Relaxed surfaces of FeAl3Co4 (Im-3m)

Miller indices refer to the conventional cell with roughly a = 5.7 Å. A slab's termination, or an adsorbate's site, needn't be the most stable one. Unless it was free, the lattice is the bulk crystal's, which may come from another functional.

A (321) slab (21 Al, 28 Co and 7 Fe atoms, net moment 43.8 μB), relaxed in r2SCAN with the first 24 atoms held:
56
Lattice="4.8943 0 0 -1.6314 12.2085 0 0 0 25.4681" pbc="T T F"
Al 0 1.308 10.846
Co 2.447 1.308 10.846
Co -0.816 7.412 10.846
Al 1.631 7.412 10.846
Al 0 5.232 11.601
Co 2.447 5.232 11.601
Co -0.816 11.336 11.601
Fe 1.631 11.336 11.601
Co 0.816 3.052 12.356
Al 3.263 3.052 12.356
Al 0 9.156 12.356
Co 2.447 9.156 12.356
Al 1.631 0.872 13.112
Co 4.079 0.872 13.112
Co 0.816 6.976 13.112
Fe 3.263 6.976 13.112
Al 1.631 4.796 13.867
Co 4.079 4.796 13.867
Co 0.816 10.9 13.867
Al 3.263 10.9 13.867
Fe 0 2.616 14.622
Co 2.447 2.616 14.622
Co -0.816 8.72 14.622
Al 1.631 8.72 14.622
Co 2.292 0.009 7.178
Fe 3.125 12.205 7.215
Al 1.611 9.982 7.765
Co -0.83 10.053 7.815
Al 3.188 1.864 8.535
Co 0.739 1.754 8.564
Co 2.462 7.835 8.567
Fe -0.01 7.879 8.664
Al 3.205 5.609 9.254
Co 0.753 5.657 9.313
Al -0.031 11.772 9.391
Co 2.402 11.771 9.354
Co 4.167 3.504 10.007
Fe 1.675 3.49 10.11
Co 0.81 9.603 10.093
Al 3.246 9.595 10.09
Co 0.815 0.43 15.366
Al 3.261 0.439 15.374
Al -0.008 6.54 15.373
Co 2.428 6.533 15.406
Co 0.838 4.344 16.106
Al 3.284 4.366 16.142
Fe 0.013 10.465 16.139
Co 2.464 10.473 16.098
Co 4.074 2.181 16.848
Al 1.623 2.186 16.89
Co 0.843 8.304 16.872
Al 3.281 8.272 16.892
Al -0.002 0.015 17.645
Co 2.449 0 17.614
Co -0.796 10.05 18.308
Al 1.635 10.051 18.338
